Relaxed structures from a DFT study of the (30-34) twin boundary in WC-type MoP

They can include metastable forms and reference structures, such as a clean host or a free molecule. Learned potentials proposed many of the starting structures, and made any amorphous part.

One form of the boundary (38 Mo and 38 P atoms), relaxed in r2SCAN:
76
Lattice="3.2352 0 0 0 14.7203 0 0 0 23.3804" pbc="T T T"
P 0 6.879 0.339
Mo 0 9.356 0.28
P 1.618 2.642 0.875
Mo 1.618 5.114 0.909
Mo 0 0.898 1.505
P 0 13.226 1.544
P 1.618 9.023 2.058
Mo 1.618 11.504 2.062
P 0 4.799 2.675
Mo 0 7.26 2.721
Mo 1.618 3.032 3.324
P 1.618 0.615 3.359
P 0 11.327 3.902
Mo 0 13.695 4.263
Mo 1.618 9.512 4.377
P 1.618 6.793 4.557
Mo 0 5.068 5.036
P 0 2.578 5.066
Mo 0 7.668 6.15
P 0 10.04 6.107
P 1.618 14.234 6.222
Mo 1.618 11.802 6.472
Mo 0 1.212 7.099
P 0 3.714 7.095
Mo 1.618 5.442 7.706
P 1.618 7.922 7.9
P 0 12.135 8.286
Mo 0 9.668 8.464
Mo 1.618 13.892 8.848
P 1.618 1.579 8.891
Mo 0 3.318 9.531
P 0 5.754 9.562
Mo 1.618 7.495 10.23
P 1.618 10.014 10.225
P 0 14.198 10.708
Mo 0 11.766 10.762
Mo 1.618 1.185 11.347
P 1.618 3.614 11.353
Mo 0 5.364 11.97
P 0 7.842 12.029
Mo 1.618 9.606 12.599
P 1.618 12.079 12.565
P 0 1.494 13.234
Mo 0 13.823 13.195
P 1.618 5.697 13.748
Mo 1.618 3.216 13.752
Mo 0 7.46 14.411
P 0 9.921 14.365
Mo 1.618 11.688 15.014
P 1.618 14.105 15.049
P 0 3.394 15.592
Mo 0 1.025 15.953
Mo 1.618 5.208 16.067
P 1.618 7.927 16.248
Mo 0 9.652 16.726
P 0 12.142 16.756
P 0 4.68 17.797
Mo 0 7.052 17.84
P 1.618 0.486 17.912
Mo 1.618 2.918 18.162
P 0 11.006 18.785
Mo 0 13.508 18.79
Mo 1.618 9.279 19.396
P 1.618 6.798 19.59
P 0 2.586 19.976
Mo 0 5.052 20.154
Mo 1.618 0.828 20.538
P 1.618 13.141 20.582
Mo 0 11.402 21.221
P 0 8.966 21.252
P 1.618 4.707 21.915
Mo 1.618 7.226 21.92
P 0 0.523 22.399
Mo 0 2.954 22.452
P 1.618 11.106 23.043
Mo 1.618 13.535 23.038

One form of the boundary (40 Mo and 40 P atoms), relaxed in r2SCAN:
80
Lattice="3.2352 0 0 0 14.7203 0 0 0 24.7283" pbc="T T T"
Mo 0.809 9.205 0.23
P 0.809 6.702 0.276
P 2.426 2.497 0.894
Mo 2.426 4.954 0.878
Mo 0.809 0.766 1.529
P 0.809 13.042 1.523
P 2.426 8.868 1.993
Mo 2.426 11.304 2.074
P 0.809 4.679 2.707
Mo 0.809 7.134 2.661
Mo 2.426 2.927 3.309
P 2.426 0.442 3.361
P 0.809 10.959 3.941
Mo 0.809 13.401 4
Mo 2.426 9.19 4.353
P 2.426 6.836 4.494
P 0.809 2.676 5.101
Mo 0.809 5.108 5.15
Mo 2.426 0.955 5.782
P 2.426 13.29 5.871
P 2.426 10.076 6.537
Mo 2.426 7.524 6.79
P 2.426 4.681 6.99
Mo 0.809 11.84 7.117
P 0.809 0.51 7.547
Mo 0.809 2.988 7.477
Mo 0.809 5.722 8.448
P 0.809 8.11 8.409
Mo 2.426 9.826 9.026
P 2.426 12.288 8.96
P 0.809 1.723 9.586
Mo 0.809 13.974 9.655
Mo 2.426 3.451 10.141
P 2.426 5.947 10.244
Mo 0.809 7.702 10.837
P 0.809 10.157 10.825
Mo 2.426 11.906 11.423
P 2.426 14.34 11.448
Mo 0.809 1.351 12.043
P 0.809 3.759 12
Mo 2.426 5.515 12.594
P 2.426 8.018 12.64
Mo 0.809 9.766 13.243
P 0.809 12.223 13.258
P 2.426 1.678 13.887
Mo 2.426 13.955 13.894
Mo 0.809 3.416 14.438
P 0.809 5.852 14.357
Mo 2.426 7.587 15.025
P 2.426 10.042 15.071
Mo 0.809 11.794 15.673
P 0.809 14.279 15.725
P 2.426 3.761 16.305
Mo 2.426 1.319 16.364
Mo 0.809 5.53 16.717
P 0.809 7.884 16.858
Mo 2.426 9.612 17.514
P 2.426 12.045 17.465
Mo 0.809 13.766 18.147
P 0.809 1.431 18.235
P 0.809 4.645 18.902
Mo 0.809 7.196 19.155
P 0.809 10.039 19.354
Mo 2.426 2.88 19.481
Mo 2.426 11.733 19.841
P 2.426 14.21 19.912
P 2.426 6.61 20.773
Mo 2.426 8.999 20.812
P 0.809 2.433 21.324
Mo 0.809 4.895 21.39
Mo 2.426 0.746 22.019
P 2.426 12.997 21.95
Mo 0.809 11.269 22.506
P 0.809 8.774 22.609
P 2.426 4.563 23.189
Mo 2.426 7.018 23.201
P 0.809 0.38 23.812
Mo 0.809 2.814 23.787
P 2.426 10.961 24.364
Mo 2.426 13.369 24.407

One form of the boundary (40 Mo and 40 P atoms), relaxed in r2SCAN:
80
Lattice="3.2352 0 0 0 14.7203 0 0 0 24.5652" pbc="T T T"
P 2.426 8.926 0.449
Mo 2.426 11.384 0.406
P 0.809 4.706 0.928
Mo 0.809 7.135 0.881
P 2.426 0.558 1.541
Mo 2.426 2.981 1.506
P 0.809 11.242 2.196
Mo 0.809 13.587 2.226
P 2.426 7.044 2.658
Mo 0.809 9.071 3.011
P 0.809 2.744 3.298
Mo 0.809 5.163 3.34
Mo 2.426 0.988 3.985
P 2.426 13.331 4.103
P 2.426 9.842 4.644
Mo 2.426 7.422 4.959
Mo 0.809 11.716 5.111
P 2.426 4.714 5.156
P 0.809 0.543 5.734
Mo 0.809 3.007 5.681
P 0.809 8.011 6.629
Mo 0.809 5.626 6.732
P 2.426 12.233 7.005
Mo 2.426 9.75 7.136
P 0.809 1.702 7.763
Mo 0.809 13.931 7.778
Mo 2.426 3.42 8.353
P 2.426 5.884 8.507
P 0.809 10.104 8.945
Mo 0.809 7.647 9.028
Mo 2.426 11.857 9.504
P 2.426 14.304 9.573
Mo 0.809 1.316 10.22
P 0.809 3.746 10.224
P 2.426 7.969 10.787
Mo 2.426 5.463 10.857
P 0.809 12.157 11.348
Mo 0.809 9.71 11.385
Mo 2.426 13.878 11.999
P 2.426 1.601 12.064
Mo 0.809 3.336 12.688
P 0.809 5.794 12.731
Mo 2.426 7.585 13.164
P 2.426 10.014 13.211
Mo 0.809 11.739 13.788
P 0.809 14.162 13.824
Mo 2.426 1.133 14.508
P 2.426 3.478 14.479
P 0.809 7.676 14.941
Mo 2.426 5.65 15.293
Mo 2.426 9.558 15.623
P 2.426 11.976 15.581
Mo 0.809 13.732 16.267
P 0.809 1.389 16.386
P 0.809 4.878 16.927
Mo 0.809 7.298 17.241
Mo 2.426 3.004 17.394
P 0.809 10.006 17.438
Mo 2.426 11.713 17.963
P 2.426 14.178 18.017
P 2.426 6.709 18.911
Mo 2.426 9.094 19.015
P 0.809 2.488 19.288
Mo 0.809 4.97 19.418
P 2.426 13.019 20.045
Mo 2.426 0.79 20.061
Mo 0.809 11.3 20.636
P 0.809 8.836 20.789
P 2.426 4.616 21.227
Mo 2.426 7.073 21.31
Mo 0.809 2.863 21.787
P 0.809 0.417 21.855
P 2.426 10.975 22.507
Mo 2.426 13.404 22.503
P 0.809 6.751 23.07
Mo 0.809 9.258 23.14
P 2.426 2.564 23.63
Mo 2.426 5.01 23.668
Mo 0.809 0.843 24.281
P 0.809 13.12 24.346

One form of the boundary (82 Mo and 82 P atoms), relaxed in r2SCAN:
164
Lattice="6.4705 0 0 3.2352 14.7203 0 0 0 25.4398" pbc="T T T"
P 3.242 6.936 0.365
P 6.463 6.936 0.365
Mo 3.243 9.377 0.406
Mo 6.463 9.377 0.406
P 1.618 2.729 0.889
P 4.853 2.734 0.889
Mo 1.618 5.18 0.901
Mo 4.853 5.179 0.902
Mo 3.24 0.969 1.485
Mo 6.466 0.969 1.485
P 3.232 13.223 1.51
P 6.474 13.223 1.51
Mo 4.853 11.477 2.177
Mo 8.088 11.47 2.172
P 8.088 9.031 2.268
P 4.853 9.06 2.281
P 3.241 4.865 2.683
P 6.465 4.865 2.683
Mo 3.264 7.338 2.809
Mo 6.442 7.338 2.809
P 1.618 0.678 3.244
P 4.853 0.658 3.263
Mo 1.618 3.114 3.306
Mo 4.853 3.087 3.32
Mo 3.245 13.62 3.927
Mo 6.461 13.62 3.927
P 3.236 11.196 4.003
P 6.47 11.196 4.003
P 1.618 7.093 4.674
Mo 8.088 9.525 4.825
P 4.853 7.024 4.889
Mo 4.853 9.504 4.864
Mo 3.288 5.192 5.02
Mo 6.417 5.192 5.02
P 3.163 2.637 5.177
P 6.543 2.637 5.177
Mo 1.618 0.89 5.628
Mo 4.853 0.953 5.615
P 4.853 13.112 5.636
P 8.088 13.139 5.628
Mo 4.853 3.643 6.524
P 1.618 5.584 6.66
P 3.221 9.965 6.771
P 6.485 9.965 6.771
Mo 3.138 7.528 6.922
Mo 6.568 7.528 6.922
Mo 4.853 11.685 7.593
Mo 8.088 11.701 7.584
P 4.853 14.246 7.617
P 8.088 14.239 7.611
Mo 3.246 1.238 8.205
Mo 6.46 1.238 8.205
P 3.202 3.757 8.298
P 6.503 3.757 8.298
P 4.853 7.813 8.679
P 8.088 7.899 8.8
Mo 4.853 5.419 8.928
Mo 1.618 5.419 8.964
Mo 3.257 9.621 9.327
Mo 6.449 9.621 9.327
P 3.235 12.056 9.361
P 6.471 12.056 9.361
P 1.618 1.553 10.017
P 4.853 1.564 10.028
Mo 4.853 13.822 10.006
Mo 8.088 13.827 10.004
Mo 3.24 3.288 10.676
Mo 6.466 3.288 10.676
P 3.272 5.76 10.726
P 6.433 5.76 10.726
Mo 4.853 7.519 11.241
P 4.853 9.941 11.169
P 8.088 9.937 11.164
Mo 8.088 7.489 11.252
Mo 3.234 11.684 11.79
Mo 6.471 11.684 11.79
P 3.237 14.148 11.807
P 6.469 14.148 11.807
Mo 1.618 1.18 12.433
Mo 4.853 1.176 12.435
P 1.618 3.637 12.492
P 4.853 3.625 12.491
Mo 3.243 5.343 13.126
Mo 6.463 5.343 13.126
P 3.242 7.784 13.085
P 6.463 7.784 13.085
Mo 4.853 9.541 13.622
Mo 8.088 9.541 13.62
P 4.853 11.986 13.609
P 8.088 11.991 13.609
P 3.232 1.497 14.23
P 6.474 1.497 14.23
Mo 3.24 13.751 14.204
Mo 6.466 13.751 14.204
Mo 4.853 3.244 14.897
Mo 1.618 3.25 14.892
P 1.618 5.689 14.987
P 4.853 5.661 15.001
P 3.241 9.855 15.403
P 6.465 9.855 15.403
Mo 3.264 7.383 15.529
Mo 6.442 7.383 15.529
Mo 4.853 11.633 16.04
Mo 8.088 11.606 16.026
P 8.088 14.042 15.964
P 4.853 14.063 15.983
Mo 3.245 1.101 16.647
Mo 6.461 1.101 16.647
P 3.236 3.524 16.723
P 6.47 3.524 16.723
P 8.088 7.628 17.394
Mo 1.618 5.195 17.544
Mo 4.853 5.216 17.583
P 4.853 7.697 17.609
Mo 3.288 9.528 17.74
Mo 6.417 9.528 17.74
P 3.163 12.083 17.897
P 6.543 12.083 17.897
P 1.618 1.582 18.348
Mo 4.853 13.767 18.335
Mo 8.088 13.83 18.348
P 4.853 1.609 18.356
Mo 4.853 11.077 19.244
P 8.088 9.137 19.38
P 3.221 4.755 19.491
P 6.485 4.755 19.491
Mo 3.138 7.192 19.642
Mo 6.568 7.192 19.642
P 1.618 0.481 20.331
P 4.853 0.474 20.336
Mo 1.618 3.019 20.304
Mo 4.853 3.035 20.313
Mo 3.246 13.482 20.925
Mo 6.46 13.482 20.925
P 3.202 10.963 21.018
P 6.503 10.963 21.018
P 4.853 6.907 21.399
P 1.618 6.821 21.52
Mo 4.853 9.302 21.648
Mo 8.088 9.302 21.684
Mo 3.257 5.1 22.047
Mo 6.449 5.1 22.047
P 3.235 2.664 22.081
P 6.471 2.664 22.081
Mo 1.618 0.894 22.724
Mo 4.853 0.898 22.726
P 4.853 13.157 22.747
P 8.088 13.167 22.737
P 3.272 8.961 23.446
P 6.433 8.961 23.446
Mo 3.24 11.432 23.396
Mo 6.466 11.432 23.396
P 1.618 4.784 23.884
P 4.853 4.779 23.889
Mo 1.618 7.231 23.972
Mo 4.853 7.201 23.961
P 3.237 0.572 24.527
P 6.469 0.572 24.527
Mo 3.234 3.036 24.51
Mo 6.471 3.036 24.51
P 4.853 11.096 25.211
P 8.088 11.083 25.211
Mo 4.853 13.544 25.155
Mo 8.088 13.541 25.153

The cleaved cell (38 Mo and 38 P atoms, net moment 4.2 μB), relaxed in r2SCAN:
76
Lattice="3.2352 0 0 0 14.7203 0 0 0 36.3804" pbc="T T F"
P 0.003 9.981 6.855
Mo 0.003 7.521 7.142
P 1.621 14.208 7.471
Mo 1.621 11.657 7.65
P 0.003 3.73 8.04
Mo 0.003 1.158 8.251
P 1.621 7.886 8.719
Mo 1.621 5.449 8.758
Mo 0.003 9.667 9.341
P 0.003 12.12 9.346
Mo 1.621 13.87 9.945
P 1.621 1.595 9.959
Mo 0.003 3.32 10.544
P 0.003 5.766 10.537
P 1.621 10.001 11.144
Mo 1.621 7.535 11.164
Mo 0.003 11.742 11.786
P 0.003 14.198 11.793
Mo 1.621 1.188 12.399
P 1.621 3.624 12.351
Mo 0.003 5.373 12.96
P 0.003 7.847 12.96
Mo 1.621 9.621 13.562
P 1.621 12.077 13.582
Mo 0.003 13.819 14.232
P 0.003 1.506 14.286
P 1.621 5.722 14.73
Mo 1.621 3.244 14.752
P 0.003 9.928 15.34
Mo 0.003 7.482 15.366
Mo 1.621 11.69 16.019
P 1.621 14.108 16.085
P 0.003 3.425 16.589
Mo 0.003 1.038 16.958
Mo 1.621 5.247 17.058
P 1.621 7.926 17.223
Mo 0.003 9.658 17.708
P 0.003 12.148 17.756
P 0.003 4.723 18.794
P 1.621 0.523 18.909
Mo 0.003 7.087 18.856
Mo 1.621 2.954 19.16
P 0.003 11.014 19.774
Mo 0.003 13.531 19.769
Mo 1.621 9.298 20.405
P 1.621 6.821 20.601
P 0.003 2.619 20.973
Mo 0.003 5.075 21.157
Mo 1.621 0.856 21.529
P 1.621 13.163 21.542
Mo 0.003 11.416 22.211
P 0.003 8.981 22.26
P 1.621 4.732 22.926
Mo 1.621 7.245 22.935
P 0.003 0.55 23.392
Mo 0.003 2.976 23.441
Mo 1.621 13.525 23.982
P 1.621 11.082 24.053
Mo 0.003 9.344 24.659
P 0.003 6.876 24.75
P 1.621 2.645 25.271
Mo 1.621 5.127 25.307
Mo 0.003 0.916 25.845
P 0.003 13.164 25.795
P 1.621 9.012 26.488
Mo 1.621 11.466 26.451
P 0.003 4.824 27.109
Mo 0.003 7.289 27.12
Mo 1.621 3.049 27.71
P 1.621 0.579 27.815
Mo 0.003 13.494 28.074
P 0.003 11.117 28.514
Mo 1.621 9.358 28.762
P 1.621 6.963 29.079
Mo 0.003 5.206 29.399
P 0.003 2.876 29.525

The cleaved cell (38 Mo and 38 P atoms, net moment 1.9 μB), relaxed in r2SCAN:
76
Lattice="3.2352 0 0 0 14.7203 0 0 0 36.3804" pbc="T T F"
P 0.003 10.234 6.52
P 1.621 14.301 7.059
Mo 1.621 11.832 7.207
P 0.003 3.7 7.659
Mo 0.003 1.202 7.862
P 1.621 7.847 8.272
Mo 1.621 5.358 8.44
Mo 0.003 9.608 8.862
P 0.003 12.134 8.944
Mo 1.621 13.894 9.54
P 1.621 1.609 9.578
Mo 0.003 3.352 10.142
P 0.003 5.793 10.136
Mo 1.621 7.531 10.734
P 1.621 9.971 10.687
Mo 0.003 11.716 11.343
P 0.003 14.19 11.375
Mo 1.621 1.178 12.011
P 1.621 3.625 11.966
P 0.003 7.849 12.546
Mo 0.003 5.378 12.552
Mo 1.621 9.609 13.129
P 1.621 12.053 13.139
Mo 0.003 13.798 13.809
P 0.003 1.487 13.873
P 1.621 5.706 14.319
Mo 1.621 3.226 14.36
P 0.003 9.915 14.911
Mo 0.003 7.47 14.952
Mo 1.621 11.683 15.587
P 1.621 14.094 15.661
P 0.003 3.412 16.192
Mo 0.003 1.025 16.54
Mo 1.621 5.238 16.646
P 1.621 7.921 16.8
Mo 0.003 9.649 17.285
P 0.003 12.138 17.33
P 0.003 4.711 18.377
Mo 0.003 7.078 18.427
P 1.621 0.508 18.496
Mo 1.621 2.942 18.738
P 0.003 11.006 19.355
Mo 0.003 13.517 19.352
Mo 1.621 9.289 19.981
P 1.621 6.814 20.176
P 0.003 2.609 20.551
Mo 0.003 5.07 20.734
Mo 1.621 0.843 21.108
P 1.621 13.145 21.134
P 0.003 8.969 21.827
Mo 0.003 11.401 21.799
P 1.621 4.729 22.501
Mo 1.621 7.232 22.514
P 0.003 0.54 22.969
Mo 0.003 2.975 23.012
Mo 1.621 13.519 23.575
P 1.621 11.079 23.651
Mo 0.003 9.322 24.227
P 0.003 6.87 24.342
P 1.621 2.634 24.832
Mo 1.621 5.131 24.886
Mo 0.003 0.921 25.403
P 0.003 13.184 25.395
P 1.621 9.007 26.023
Mo 1.621 11.462 26.073
P 0.003 4.772 26.672
Mo 0.003 7.287 26.753
Mo 1.621 3.009 27.259
P 1.621 0.577 27.415
Mo 0.003 13.548 27.665
P 0.003 11.221 28.086
Mo 1.621 9.289 28.363
P 1.621 6.731 28.708
Mo 0.003 5.08 28.948
P 0.003 2.728 29.112
Mo 0.003 8.076 29.86
